Relaxed structures from a DFT study of these cases:
- the reaction OH* + aniline → NHPh* + H2O on β-Si3N4(0001) with 6.0 OH and 6.0 NH per nm²
- the reaction aniline → NHPh* + H* (by N-H scission, opening one of the surface's Si-N bonds) on β-Si3N4(0001) with 6.0 OH and 6.0 NH per nm²
- aniline adsorbed on β-Si3N4(0001) with 6.0 OH and 6.0 NH per nm²

They can include metastable forms and reference structures, such as a clean host or a free molecule. Learned potentials proposed many of the starting structures, and made any amorphous part.

A slab (C6H43N61O9Si45), relaxed in r2SCAN+rVV10 with the first 60 atoms held:
164
Lattice="13.1581 0 0 -6.5791 11.3953 0 0 0 30" pbc="T T F"
H 10.907 0.976 6
H 6.859 1.361 6
H 1.971 1.461 6
H 4.328 4.775 6
H 0.28 5.159 6
H 8.55 5.26 6
H -2.251 8.573 6
H 6.859 8.958 6
H 1.971 9.058 6
H 4.546 1.866 6.36
H -0.657 2.727 6.36
H 9.268 3.005 6.359
H -2.033 5.664 6.36
H 5.922 6.525 6.36
H 2.69 6.803 6.359
H 4.546 9.463 6.36
H -0.657 10.323 6.36
H -3.89 10.602 6.359
N 8.772 0 7.197
Si 10.487 0.212 7.197
Si 7.731 1.378 7.197
Si 1.52 2.207 7.197
N -0.203 2.392 7.197
N 4.609 2.426 7.197
N 8.752 2.779 7.197
N 2.193 3.798 7.197
Si 3.908 4.011 7.197
Si 1.152 5.177 7.197
Si 8.099 6.006 7.197
N -1.97 6.225 7.197
N 6.376 6.19 7.197
N 2.173 6.577 7.197
N -4.386 7.597 7.197
Si -2.672 7.809 7.197
Si 7.731 8.975 7.197
Si 1.52 9.804 7.197
N -0.203 9.989 7.197
N 4.609 10.023 7.197
N -4.406 10.375 7.197
N 4.386 0 8.649
N 10.985 1.02 8.649
N 1.97 1.372 8.649
N 6.782 1.406 8.649
Si 5.059 1.591 8.649
Si -1.152 2.42 8.649
Si 9.251 3.586 8.649
N -2.193 3.798 8.649
N 4.406 4.818 8.649
N 0.203 5.205 8.649
N 8.549 5.171 8.649
Si -1.52 5.39 8.649
Si 5.427 6.218 8.649
Si 2.672 7.384 8.649
N 4.386 7.597 8.649
N -2.173 8.617 8.649
N 1.97 8.969 8.649
N 6.782 9.003 8.649
Si 5.059 9.188 8.649
Si -1.152 10.017 8.649
Si -3.908 11.183 8.649
N 8.772 0.002 10.123
Si 10.492 0.2 10.098
Si 7.742 1.395 10.1
Si 1.507 2.208 10.096
N -0.217 2.396 10.097
N 4.618 2.408 10.103
N 8.77 2.792 10.102
N 2.198 3.796 10.12
Si 3.918 3.995 10.098
Si 1.161 5.183 10.097
Si 8.084 6.006 10.1
N -1.963 6.214 10.101
N 6.358 6.195 10.099
N 2.185 6.586 10.102
N 8.766 7.596 10.112
Si -2.673 7.802 10.1
Si 7.738 8.987 10.097
Si 1.505 9.807 10.095
N -0.22 9.99 10.099
N 4.61 10.005 10.098
N -4.398 10.39 10.099
N 10.999 0.996 11.548
N 1.95 1.376 11.547
N 0.223 5.202 11.549
N -2.207 8.622 11.543
N 1.96 8.976 11.542
N 6.794 9.03 11.546
N 6.804 1.432 11.554
Si 5.085 1.583 11.565
Si -1.163 2.411 11.557
Si 9.252 3.609 11.568
N 4.421 4.793 11.551
N 8.524 5.174 11.551
Si -1.5 5.401 11.571
Si 5.422 6.204 11.565
Si 2.664 7.4 11.564
Si 5.075 9.183 11.56
Si -1.168 9.996 11.562
Si -3.909 11.198 11.561
N 4.388 0.001 11.664
N -2.185 3.804 11.662
N 4.384 7.593 11.669
N -1.983 6.299 12.934
N -0.149 9.998 12.934
Si 10.477 0.226 13.015
Si 7.733 1.357 13.022
Si 1.543 2.215 13.009
N -0.162 2.413 12.964
N 4.58 2.441 12.976
N 8.763 2.732 12.969
Si 3.904 4.016 13.014
Si 1.148 5.147 13.004
Si 8.134 6.018 13.023
N 6.419 6.218 12.969
N 2.168 6.531 12.982
Si -2.687 7.834 13.022
Si 7.727 8.959 13.012
Si 1.539 9.822 12.998
N 4.569 10.041 12.968
N -4.408 10.341 12.974
N 2.208 3.796 13.146
N 8.764 7.607 13.125
N 8.782 0.002 13.156
H 4.108 1.818 13.631
H 9.527 2.657 13.639
H -0.468 3.142 13.608
H 2.957 6.417 13.62
H 6.121 6.943 13.622
H 4.093 9.42 13.622
H -3.632 10.237 13.628
H -0.554 10.505 13.714
H -1.922 5.776 13.8
H 1.878 0.433 14.22
H 11.863 1.409 14.214
H 6.032 1.964 14.246
O 0.082 5.066 14.244
H 5.273 5.222 14.213
H 1.873 8.027 14.176
H 6.011 9.563 14.219
O 10.952 1.085 14.321
O 6.767 1.335 14.339
O 2.055 1.385 14.321
H 8.43 4.242 14.256
O 4.362 4.892 14.318
O 8.604 5.192 14.346
O -2.314 8.706 14.346
O 6.742 8.93 14.316
O 2.067 8.976 14.302
H -1.426 8.678 14.758
H 0.445 4.972 15.137
H 0.607 9.308 16.094
N -0.227 8.754 16.241
H 2.176 7.607 16.452
C 1.35 6.949 16.694
C 0.044 7.445 16.673
H -0.901 9.24 16.818
H 2.607 5.249 17.035
C 1.59 5.623 17.038
C -1.014 6.599 17.022
H -2.031 6.974 16.986
C 0.536 4.78 17.382
C -0.764 5.283 17.381
H -1.594 4.638 17.644
H 0.726 3.748 17.652

A slab (C6H43N61O9Si45), relaxed in r2SCAN+rVV10 with the first 60 atoms held:
164
Lattice="13.1581 0 0 -6.5791 11.3953 0 0 0 30" pbc="T T F"
H 10.907 0.976 6
H 6.859 1.361 6
H 1.971 1.461 6
H 4.328 4.775 6
H 0.28 5.159 6
H 8.55 5.26 6
H -2.251 8.573 6
H 6.859 8.958 6
H 1.971 9.058 6
H 4.546 1.866 6.36
H -0.657 2.727 6.36
H 9.268 3.005 6.359
H -2.033 5.664 6.36
H 5.922 6.525 6.36
H 2.69 6.803 6.359
H 4.546 9.463 6.36
H -0.657 10.323 6.36
H -3.89 10.602 6.359
N 8.772 0 7.197
Si 10.487 0.212 7.197
Si 7.731 1.378 7.197
Si 1.52 2.207 7.197
N -0.203 2.392 7.197
N 4.609 2.426 7.197
N 8.752 2.779 7.197
N 2.193 3.798 7.197
Si 3.908 4.011 7.197
Si 1.152 5.177 7.197
Si 8.099 6.006 7.197
N -1.97 6.225 7.197
N 6.376 6.19 7.197
N 2.173 6.577 7.197
N -4.386 7.597 7.197
Si -2.672 7.809 7.197
Si 7.731 8.975 7.197
Si 1.52 9.804 7.197
N -0.203 9.989 7.197
N 4.609 10.023 7.197
N -4.406 10.375 7.197
N 4.386 0 8.649
N 10.985 1.02 8.649
N 1.97 1.372 8.649
N 6.782 1.406 8.649
Si 5.059 1.591 8.649
Si -1.152 2.42 8.649
Si 9.251 3.586 8.649
N -2.193 3.798 8.649
N 4.406 4.818 8.649
N 0.203 5.205 8.649
N 8.549 5.171 8.649
Si -1.52 5.39 8.649
Si 5.427 6.218 8.649
Si 2.672 7.384 8.649
N 4.386 7.597 8.649
N -2.173 8.617 8.649
N 1.97 8.969 8.649
N 6.782 9.003 8.649
Si 5.059 9.188 8.649
Si -1.152 10.017 8.649
Si -3.908 11.183 8.649
N 8.772 0 10.121
Si 10.492 0.198 10.098
Si 7.742 1.393 10.098
Si 1.507 2.208 10.098
N -0.218 2.392 10.098
N 4.617 2.409 10.101
N 8.768 2.792 10.102
N 2.197 3.796 10.118
Si 3.916 3.996 10.098
Si 1.162 5.184 10.097
Si 8.084 6.006 10.1
N -1.964 6.211 10.101
N 6.358 6.196 10.097
N 2.185 6.588 10.1
N 8.769 7.596 10.122
Si -2.669 7.799 10.098
Si 7.739 8.988 10.099
Si 1.503 9.806 10.098
N -0.223 9.994 10.101
N 4.612 10.005 10.1
N -4.396 10.39 10.1
N 1.945 1.376 11.55
N 4.422 4.793 11.548
N 0.226 5.204 11.548
N -2.196 8.617 11.544
N 10.997 0.992 11.55
N 6.805 1.431 11.552
Si 5.084 1.589 11.564
Si -1.162 2.404 11.56
Si 9.255 3.608 11.565
N 8.522 5.173 11.553
Si -1.498 5.39 11.567
Si 5.416 6.208 11.559
Si 2.661 7.402 11.563
N 1.938 8.971 11.551
N 6.798 9.029 11.551
Si 5.077 9.183 11.563
Si -1.172 10.003 11.561
Si -3.913 11.201 11.563
N 4.386 0.006 11.664
N -2.185 3.796 11.651
N 4.382 7.597 11.659
N -2.003 6.274 12.926
Si 10.47 0.219 13.016
Si 7.737 1.362 13.019
Si 1.539 2.216 13.016
N -0.165 2.413 12.97
N 4.581 2.444 12.974
N 8.768 2.736 12.974
Si 3.903 4.019 13.014
Si 1.156 5.149 13.003
Si 8.122 6.016 13.02
N 6.415 6.234 12.957
N 2.182 6.525 12.972
Si -2.688 7.816 13.013
Si 7.728 8.959 13.02
Si 1.53 9.813 13.016
N -0.173 10.019 12.968
N 4.563 10.036 12.97
N -4.402 10.334 12.972
N 2.208 3.793 13.143
N 2.193 11.393 13.147
N -4.389 7.602 13.165
H 4.108 1.824 13.632
H 9.544 2.643 13.631
H -0.48 3.128 13.627
H 2.963 6.426 13.62
H 6.108 6.943 13.621
H 4.094 9.414 13.629
H -3.628 10.238 13.63
H -0.479 10.732 13.629
H -1.838 5.796 13.806
H 1.871 0.438 14.245
H 11.839 1.422 14.227
H 6.029 1.964 14.244
H 8.411 4.2 14.195
O 0.097 5.115 14.236
H 5.272 5.21 14.24
H 1.855 8.026 14.228
H -1.3 8.98 14.233
H 6.015 9.564 14.242
O 10.931 1.085 14.32
O 6.758 1.328 14.324
O 2.061 1.387 14.324
O 4.357 4.893 14.317
O 8.541 5.155 14.341
O -2.219 8.675 14.328
O 6.747 8.93 14.325
O 2.047 8.974 14.318
H 0.396 4.895 15.132
H 9.504 5.983 15.934
H 10.181 3.694 16.206
H -2.668 7.29 16.351
C -2.009 4.077 16.513
N -2.902 6.324 16.517
H -1.103 2.146 16.557
C -0.948 3.208 16.711
C -1.852 5.461 16.715
C 0.301 3.681 17.113
C -0.604 5.927 17.157
H 1.129 2.999 17.257
C 0.453 5.048 17.349
H -0.468 6.989 17.335
H 1.41 5.434 17.683

A slab (C6H43N61O9Si45), relaxed in r2SCAN+rVV10 with the first 60 atoms held:
164
Lattice="13.1581 0 0 -6.5791 11.3953 0 0 0 30" pbc="T T F"
H 10.907 0.976 6
H 6.859 1.361 6
H 1.971 1.461 6
H 4.328 4.775 6
H 0.28 5.159 6
H 8.55 5.26 6
H -2.251 8.573 6
H 6.859 8.958 6
H 1.971 9.058 6
H 4.546 1.866 6.36
H -0.657 2.727 6.36
H 9.268 3.005 6.359
H -2.033 5.664 6.36
H 5.922 6.525 6.36
H 2.69 6.803 6.359
H 4.546 9.463 6.36
H -0.657 10.323 6.36
H -3.89 10.602 6.359
N 8.772 0 7.197
Si 10.487 0.212 7.197
Si 7.731 1.378 7.197
Si 1.52 2.207 7.197
N -0.203 2.392 7.197
N 4.609 2.426 7.197
N 8.752 2.779 7.197
N 2.193 3.798 7.197
Si 3.908 4.011 7.197
Si 1.152 5.177 7.197
Si 8.099 6.006 7.197
N -1.97 6.225 7.197
N 6.376 6.19 7.197
N 2.173 6.577 7.197
N -4.386 7.597 7.197
Si -2.672 7.809 7.197
Si 7.731 8.975 7.197
Si 1.52 9.804 7.197
N -0.203 9.989 7.197
N 4.609 10.023 7.197
N -4.406 10.375 7.197
N 4.386 0 8.649
N 10.985 1.02 8.649
N 1.97 1.372 8.649
N 6.782 1.406 8.649
Si 5.059 1.591 8.649
Si -1.152 2.42 8.649
Si 9.251 3.586 8.649
N -2.193 3.798 8.649
N 4.406 4.818 8.649
N 0.203 5.205 8.649
N 8.549 5.171 8.649
Si -1.52 5.39 8.649
Si 5.427 6.218 8.649
Si 2.672 7.384 8.649
N 4.386 7.597 8.649
N -2.173 8.617 8.649
N 1.97 8.969 8.649
N 6.782 9.003 8.649
Si 5.059 9.188 8.649
Si -1.152 10.017 8.649
Si -3.908 11.183 8.649
N 8.772 0.001 10.121
Si 10.493 0.196 10.098
Si 7.74 1.392 10.098
Si 1.502 2.207 10.097
N -0.223 2.393 10.101
N 4.613 2.411 10.1
N 8.766 2.793 10.101
N 2.188 3.796 10.117
Si 3.908 3.998 10.097
Si 1.159 5.188 10.098
Si 8.089 6.009 10.098
N -1.962 6.209 10.1
N 6.361 6.192 10.101
N 2.181 6.59 10.098
N -4.385 7.601 10.121
Si -2.665 7.796 10.099
Si 7.738 8.989 10.1
Si 1.505 9.806 10.098
N -0.221 9.995 10.1
N 4.613 10.003 10.102
N -4.393 10.388 10.097
N 1.94 1.371 11.548
N 4.393 4.8 11.548
N 0.218 5.224 11.55
N 8.562 5.192 11.543
N 10.994 0.989 11.552
N 6.8 1.433 11.55
Si 5.079 1.591 11.563
Si -1.166 2.399 11.564
Si 9.249 3.61 11.561
Si -1.502 5.385 11.563
Si 5.418 6.198 11.568
Si 2.663 7.401 11.56
N -2.159 8.591 11.551
N 1.94 8.973 11.55
N 6.798 9.025 11.553
Si 5.076 9.173 11.565
Si -1.164 10.004 11.562
Si -3.911 11.198 11.559
N 4.388 0.004 11.66
N -2.188 3.795 11.664
N 4.38 7.59 11.652
N 6.437 6.189 12.926
Si 10.468 0.216 13.019
Si 7.732 1.366 13.016
Si 1.529 2.207 13.014
N -0.174 2.406 12.975
N 4.56 2.445 12.972
N 8.759 2.741 12.969
Si 3.88 4.022 13.003
Si 1.148 5.156 13.016
Si 8.115 6.016 13.013
N -2.006 6.243 12.972
N 2.171 6.534 12.97
Si -2.684 7.821 13.02
Si 7.728 8.949 13.02
Si 1.534 9.817 13.015
N -0.169 10.022 12.97
N 4.565 10.032 12.974
N -4.389 10.319 12.957
N 8.77 0.003 13.147
N 2.18 3.788 13.143
N -4.38 7.597 13.165
H 4.084 1.818 13.621
H 9.531 2.647 13.629
H -0.475 3.124 13.633
H -2.474 5.621 13.631
H 2.948 6.448 13.626
H 4.098 9.407 13.632
H -3.621 10.232 13.621
H -0.473 10.739 13.629
H 5.94 6.285 13.806
H 1.875 0.427 14.242
H 11.844 1.392 14.248
H 6.023 1.979 14.23
H 8.428 4.234 14.235
O 4.38 4.957 14.236
H -0.554 5.759 14.25
H 1.891 8.029 14.225
H -1.304 9.001 14.243
H 6.014 9.608 14.2
O 10.927 1.081 14.325
O 6.748 1.337 14.318
O 2.059 1.378 14.318
O 0.171 5.117 14.325
O 8.626 5.182 14.328
O -2.218 8.685 14.325
O 2.054 8.983 14.32
O 6.773 9.015 14.342
H 4.035 4.812 15.131
H 7.038 7.769 15.945
H 4.72 8.326 16.218
H 7.677 6.26 16.351
N 6.958 6.945 16.525
C 4.567 7.296 16.52
H 2.441 7.477 16.564
C 5.686 6.466 16.719
C 3.283 6.811 16.716
C 3.067 5.492 17.112
C 5.465 5.15 17.156
H 6.316 4.501 17.331
C 4.175 4.674 17.345
H 2.063 5.115 17.256
H 4.031 3.652 17.675

A slab (C6H43N61O9Si45), relaxed in r2SCAN+rVV10 with the first 60 atoms held:
164
Lattice="13.1581 0 0 -6.5791 11.3953 0 0 0 30" pbc="T T F"
H 10.907 0.976 6
H 6.859 1.361 6
H 1.971 1.461 6
H 4.328 4.775 6
H 0.28 5.159 6
H 8.55 5.26 6
H -2.251 8.573 6
H 6.859 8.958 6
H 1.971 9.058 6
H 4.546 1.866 6.36
H -0.657 2.727 6.36
H 9.268 3.005 6.359
H -2.033 5.664 6.36
H 5.922 6.525 6.36
H 2.69 6.803 6.359
H 4.546 9.463 6.36
H -0.657 10.323 6.36
H -3.89 10.602 6.359
N 8.772 0 7.197
Si 10.487 0.212 7.197
Si 7.731 1.378 7.197
Si 1.52 2.207 7.197
N -0.203 2.392 7.197
N 4.609 2.426 7.197
N 8.752 2.779 7.197
N 2.193 3.798 7.197
Si 3.908 4.011 7.197
Si 1.152 5.177 7.197
Si 8.099 6.006 7.197
N -1.97 6.225 7.197
N 6.376 6.19 7.197
N 2.173 6.577 7.197
N -4.386 7.597 7.197
Si -2.672 7.809 7.197
Si 7.731 8.975 7.197
Si 1.52 9.804 7.197
N -0.203 9.989 7.197
N 4.609 10.023 7.197
N -4.406 10.375 7.197
N 4.386 0 8.649
N 10.985 1.02 8.649
N 1.97 1.372 8.649
N 6.782 1.406 8.649
Si 5.059 1.591 8.649
Si -1.152 2.42 8.649
Si 9.251 3.586 8.649
N -2.193 3.798 8.649
N 4.406 4.818 8.649
N 0.203 5.205 8.649
N 8.549 5.171 8.649
Si -1.52 5.39 8.649
Si 5.427 6.218 8.649
Si 2.672 7.384 8.649
N 4.386 7.597 8.649
N -2.173 8.617 8.649
N 1.97 8.969 8.649
N 6.782 9.003 8.649
Si 5.059 9.188 8.649
Si -1.152 10.017 8.649
Si -3.908 11.183 8.649
Si 10.492 0.199 10.097
Si 7.741 1.387 10.099
Si 1.504 2.208 10.1
N -0.221 2.399 10.099
N 4.614 2.411 10.097
N 8.764 2.791 10.101
N 2.191 3.797 10.123
Si 3.911 3.998 10.097
Si 1.16 5.189 10.099
Si 8.083 6.008 10.098
N -1.967 6.206 10.101
N 6.358 6.198 10.1
N 2.185 6.59 10.1
N -4.387 7.597 10.121
Si -2.666 7.796 10.098
Si 7.74 8.989 10.098
Si 1.505 9.806 10.098
N -0.221 9.991 10.101
N 4.615 10.007 10.1
N -4.392 10.389 10.101
N 2.195 11.394 10.113
N 10.996 0.996 11.546
N 6.801 1.416 11.548
N 4.4 4.809 11.542
N 1.942 8.974 11.549
N 1.941 1.374 11.553
Si 5.082 1.589 11.56
Si -1.165 2.406 11.562
Si 9.238 3.602 11.567
N 0.218 5.226 11.551
N 8.517 5.174 11.55
Si -1.503 5.383 11.563
Si 5.409 6.209 11.56
Si 2.663 7.405 11.563
N -2.165 8.591 11.551
N 6.8 9.03 11.551
Si 5.078 9.189 11.565
Si -1.161 10.001 11.568
Si -3.907 11.203 11.564
N 4.39 -0.001 11.661
N 10.96 3.797 11.666
N 4.384 7.603 11.663
N 4.577 2.47 12.928
Si 10.466 0.225 13.012
Si 7.718 1.359 13.023
Si 1.542 2.22 13.018
N -0.164 2.426 12.964
N 8.742 2.739 12.979
Si 3.893 4.024 13.009
Si 1.15 5.16 13.019
Si 8.108 6.016 13.015
N -2.015 6.239 12.971
N 6.404 6.221 12.969
N 2.176 6.534 12.969
Si -2.692 7.815 13.014
Si 7.732 8.959 13.017
Si 1.536 9.817 13.016
N -0.168 10.004 12.976
N 4.571 10.046 12.973
N -4.394 10.333 12.975
N 8.773 0.002 13.122
N 8.768 7.596 13.142
N 2.193 3.802 13.161
H 9.517 2.634 13.635
H -0.472 3.136 13.628
H -2.484 5.618 13.63
H 2.944 6.447 13.634
H 6.103 6.94 13.626
H 4.098 9.426 13.631
H -3.612 10.224 13.622
H 4.353 1.891 13.731
H -0.476 10.698 13.658
H 1.858 0.418 14.206
H 11.84 1.406 14.241
H 8.451 4.23 14.222
H 5.267 5.204 14.224
H -0.564 5.761 14.239
H 6.019 9.559 14.239
O 10.921 1.1 14.313
O 6.795 1.233 14.348
O 2.019 1.37 14.333
O 4.353 4.887 14.321
O 0.167 5.127 14.323
O 8.626 5.182 14.319
H 1.868 8.047 14.262
O -2.256 8.674 14.33
O 6.751 8.925 14.321
H -1.341 8.993 14.302
O 2.074 8.993 14.32
H 6.101 1.852 14.621
H 3.556 1.924 15.786
H -2.86 10.922 15.929
N 4.531 2.05 16.04
H 4.669 2.956 16.466
C -1.995 11.078 16.566
C 5.07 0.976 16.767
H -1.775 9.001 17.011
C -1.381 9.995 17.181
C 6.171 1.165 17.602
H 6.561 2.166 17.755
C -0.277 10.185 18.003
C 6.779 0.079 18.212
H 0.205 9.339 18.478
H 7.637 0.243 18.853

A slab (C6H43N61O9Si45), relaxed in r2SCAN+rVV10 with the first 60 atoms held:
164
Lattice="13.1581 0 0 -6.5791 11.3953 0 0 0 30" pbc="T T F"
H 10.907 0.976 6
H 6.859 1.361 6
H 1.971 1.461 6
H 4.328 4.775 6
H 0.28 5.159 6
H 8.55 5.26 6
H -2.251 8.573 6
H 6.859 8.958 6
H 1.971 9.058 6
H 4.546 1.866 6.36
H -0.657 2.727 6.36
H 9.268 3.005 6.359
H -2.033 5.664 6.36
H 5.922 6.525 6.36
H 2.69 6.803 6.359
H 4.546 9.463 6.36
H -0.657 10.323 6.36
H -3.89 10.602 6.359
N 8.772 0 7.197
Si 10.487 0.212 7.197
Si 7.731 1.378 7.197
Si 1.52 2.207 7.197
N -0.203 2.392 7.197
N 4.609 2.426 7.197
N 8.752 2.779 7.197
N 2.193 3.798 7.197
Si 3.908 4.011 7.197
Si 1.152 5.177 7.197
Si 8.099 6.006 7.197
N -1.97 6.225 7.197
N 6.376 6.19 7.197
N 2.173 6.577 7.197
N -4.386 7.597 7.197
Si -2.672 7.809 7.197
Si 7.731 8.975 7.197
Si 1.52 9.804 7.197
N -0.203 9.989 7.197
N 4.609 10.023 7.197
N -4.406 10.375 7.197
N 4.386 0 8.649
N 10.985 1.02 8.649
N 1.97 1.372 8.649
N 6.782 1.406 8.649
Si 5.059 1.591 8.649
Si -1.152 2.42 8.649
Si 9.251 3.586 8.649
N -2.193 3.798 8.649
N 4.406 4.818 8.649
N 0.203 5.205 8.649
N 8.549 5.171 8.649
Si -1.52 5.39 8.649
Si 5.427 6.218 8.649
Si 2.672 7.384 8.649
N 4.386 7.597 8.649
N -2.173 8.617 8.649
N 1.97 8.969 8.649
N 6.782 9.003 8.649
Si 5.059 9.188 8.649
Si -1.152 10.017 8.649
Si -3.908 11.183 8.649
N 8.772 0.002 10.122
Si 10.492 0.201 10.099
Si 7.74 1.393 10.1
Si 1.505 2.209 10.097
N -0.221 2.4 10.1
N 4.615 2.407 10.102
N 8.77 2.791 10.101
N 2.195 3.798 10.117
Si 3.915 3.995 10.098
Si 1.161 5.187 10.096
Si 8.084 6.007 10.098
N -1.964 6.21 10.103
N 6.357 6.195 10.1
N 2.187 6.588 10.101
N 8.768 7.595 10.113
Si -2.67 7.797 10.099
Si 7.739 8.986 10.096
Si 1.506 9.808 10.096
N -0.219 9.991 10.098
N 4.612 10.006 10.099
N -4.395 10.387 10.098
N 10.998 1 11.549
N 1.944 1.374 11.546
N 4.418 4.792 11.55
N 0.223 5.222 11.547
N 8.521 5.172 11.548
N -2.184 8.603 11.546
N 1.963 8.978 11.542
N 6.794 9.024 11.545
N 6.801 1.431 11.553
Si 5.081 1.581 11.566
Si -1.163 2.414 11.564
Si 9.248 3.605 11.566
Si -1.497 5.401 11.576
Si 5.417 6.202 11.565
Si 2.664 7.401 11.564
Si 5.076 9.183 11.561
Si -1.164 9.995 11.563
Si -3.913 11.198 11.561
N -2.19 3.809 11.673
N 4.385 7.593 11.67
N -2.193 11.392 11.662
N -0.145 9.999 12.932
Si 10.477 0.227 13.016
Si 7.728 1.353 13.022
Si 1.539 2.215 13.011
N -0.165 2.418 12.969
N 4.572 2.44 12.974
N 8.759 2.731 12.97
Si 3.894 4.015 13.013
Si 1.15 5.15 13.011
Si 8.122 6.018 13.012
N 6.413 6.212 12.973
N -1.987 6.278 12.977
N 2.164 6.539 12.98
Si -2.687 7.841 13.026
Si 7.728 8.955 13.009
Si 1.542 9.821 13
N 4.572 10.044 12.968
N -4.41 10.336 12.969
N 2.199 3.795 13.13
N 8.766 7.598 13.119
N 8.782 0.003 13.154
H 4.101 1.818 13.631
H 9.529 2.641 13.632
H -0.465 3.136 13.629
H 2.941 6.43 13.633
H 6.114 6.935 13.627
H 4.102 9.423 13.627
H -3.634 10.229 13.624
H -2.377 5.658 13.684
H -0.553 10.492 13.719
H 1.882 0.431 14.219
H 11.856 1.41 14.231
H 6.026 1.959 14.247
H 8.459 4.241 14.238
H 5.263 5.21 14.226
H 1.878 8.033 14.202
H 6.021 9.557 14.233
O 10.943 1.089 14.323
O 6.762 1.331 14.338
O 2.061 1.383 14.316
O 4.349 4.889 14.318
O 0.187 5.03 14.318
O 8.642 5.191 14.322
O -2.342 8.752 14.322
O 6.747 8.916 14.316
O 2.067 8.984 14.313
H -0.415 5.761 14.495
H -1.474 8.779 14.799
H 0.552 9.359 16.014
N -0.339 8.899 16.158
C -0.181 7.573 16.639
H -2.299 7.205 16.675
H 1.965 7.64 16.69
H -0.926 9.46 16.765
C -1.315 6.787 16.857
C 1.085 7.027 16.85
C -1.176 5.48 17.308
C 1.212 5.713 17.283
H 2.201 5.296 17.433
H -2.063 4.882 17.481
C 0.086 4.937 17.523
H 0.19 3.913 17.858

A slab (C6H43N61O9Si45), relaxed in r2SCAN+rVV10 with the first 60 atoms held:
164
Lattice="13.1581 0 0 -6.5791 11.3953 0 0 0 30" pbc="T T F"
H 10.907 0.976 6
H 6.859 1.361 6
H 1.971 1.461 6
H 4.328 4.775 6
H 0.28 5.159 6
H 8.55 5.26 6
H -2.251 8.573 6
H 6.859 8.958 6
H 1.971 9.058 6
H 4.546 1.866 6.36
H -0.657 2.727 6.36
H 9.268 3.005 6.359
H -2.033 5.664 6.36
H 5.922 6.525 6.36
H 2.69 6.803 6.359
H 4.546 9.463 6.36
H -0.657 10.323 6.36
H -3.89 10.602 6.359
N 8.772 0 7.197
Si 10.487 0.212 7.197
Si 7.731 1.378 7.197
Si 1.52 2.207 7.197
N -0.203 2.392 7.197
N 4.609 2.426 7.197
N 8.752 2.779 7.197
N 2.193 3.798 7.197
Si 3.908 4.011 7.197
Si 1.152 5.177 7.197
Si 8.099 6.006 7.197
N -1.97 6.225 7.197
N 6.376 6.19 7.197
N 2.173 6.577 7.197
N -4.386 7.597 7.197
Si -2.672 7.809 7.197
Si 7.731 8.975 7.197
Si 1.52 9.804 7.197
N -0.203 9.989 7.197
N 4.609 10.023 7.197
N -4.406 10.375 7.197
N 4.386 0 8.649
N 10.985 1.02 8.649
N 1.97 1.372 8.649
N 6.782 1.406 8.649
Si 5.059 1.591 8.649
Si -1.152 2.42 8.649
Si 9.251 3.586 8.649
N -2.193 3.798 8.649
N 4.406 4.818 8.649
N 0.203 5.205 8.649
N 8.549 5.171 8.649
Si -1.52 5.39 8.649
Si 5.427 6.218 8.649
Si 2.672 7.384 8.649
N 4.386 7.597 8.649
N -2.173 8.617 8.649
N 1.97 8.969 8.649
N 6.782 9.003 8.649
Si 5.059 9.188 8.649
Si -1.152 10.017 8.649
Si -3.908 11.183 8.649
N 8.773 0 10.116
Si 10.492 0.198 10.097
Si 7.739 1.389 10.099
Si 1.505 2.208 10.099
N -0.22 2.4 10.098
N 4.614 2.409 10.1
N 8.763 2.791 10.1
N 2.192 3.798 10.123
Si 3.913 3.996 10.099
Si 1.161 5.189 10.099
Si 8.082 6.009 10.097
N -1.967 6.208 10.099
N 6.357 6.196 10.101
N 2.187 6.59 10.1
N -4.388 7.598 10.118
Si -2.667 7.796 10.097
Si 7.74 8.99 10.099
Si 1.505 9.806 10.097
N -0.22 9.992 10.1
N 4.615 10.006 10.1
N -4.392 10.389 10.102
N 10.998 0.996 11.545
N 4.407 4.799 11.549
N 8.518 5.175 11.549
N -2.166 8.591 11.547
N 1.947 8.975 11.548
N 1.939 1.374 11.552
N 6.8 1.422 11.551
Si 5.079 1.586 11.565
Si -1.168 2.41 11.558
Si 9.239 3.605 11.563
N 0.22 5.229 11.551
Si -1.502 5.387 11.563
Si 5.411 6.204 11.563
Si 2.666 7.405 11.563
N 6.802 9.03 11.553
Si 5.081 9.186 11.564
Si -1.162 9.999 11.567
Si -3.909 11.202 11.567
N 10.96 3.801 11.66
N 4.387 7.599 11.664
N -2.19 11.393 11.661
N 4.569 2.452 12.949
Si 10.474 0.224 13.012
Si 7.728 1.359 13.018
Si 1.532 2.222 13.013
N -0.171 2.434 12.961
N 8.752 2.738 12.973
Si 3.893 4.015 13.014
Si 1.151 5.162 13.018
Si 8.111 6.018 13.015
N -2.01 6.243 12.971
N 6.406 6.217 12.973
N 2.178 6.536 12.971
Si -2.689 7.819 13.012
Si 7.735 8.962 13.02
Si 1.539 9.819 13.014
N -0.161 10.005 12.966
N 4.573 10.043 12.972
N -4.394 10.336 12.979
N 8.78 0.002 13.129
N 8.769 7.597 13.138
N 2.191 3.802 13.156
H 9.527 2.636 13.628
H -0.476 3.149 13.621
H -2.484 5.624 13.629
H 2.95 6.443 13.631
H 6.104 6.937 13.629
H 4.098 9.424 13.629
H -3.627 10.242 13.648
H 4.259 1.858 13.719
H -0.489 10.668 13.668
H 1.868 0.425 14.213
H 11.848 1.414 14.228
H 8.455 4.231 14.22
H 5.268 5.192 14.235
H -0.564 5.761 14.233
H 1.872 8.045 14.248
H 6.021 9.558 14.238
O 10.934 1.096 14.314
O 1.998 1.383 14.331
O 4.354 4.874 14.327
O 0.169 5.13 14.322
O 8.633 5.182 14.317
O -2.271 8.681 14.325
O 6.753 8.925 14.324
O 2.069 8.993 14.321
O 6.817 1.261 14.358
H -1.346 8.953 14.382
H 6.026 1.801 14.491
H 3.548 2.075 16.04
N 4.468 1.654 16.055
H 2.305 0.165 16.547
C 4.448 0.327 16.535
H 6.59 0.175 16.639
H 5.114 2.245 16.562
C -3.338 11.043 16.723
C -0.929 11.056 16.797
C -3.34 9.728 17.169
H -4.285 9.215 17.302
C -0.945 9.745 17.255
C -2.147 9.073 17.445
H -0.003 9.25 17.464
H -2.152 8.047 17.791
